Relaxed crystal structures

Li2ZnSnS4 (Pmn21), relaxed in r2SCAN:
{"group": "Pmn2_1", "cell": {"a": 7.681, "b": 6.939, "c": 6.401}, "sites": [["Li", "4b", 0.2491, 0.167, 0], ["Zn", "2a", 0, 0.3427, 0.5017], ["Sn", "2a", 0, 0.6589, 0.9993], ["S", "2a", 0, 0.3371, 0.1351], ["S", "2a", 0, 0.6589, 0.6229], ["S", "4b", 0.2545, 0.8306, 0.1192]]}
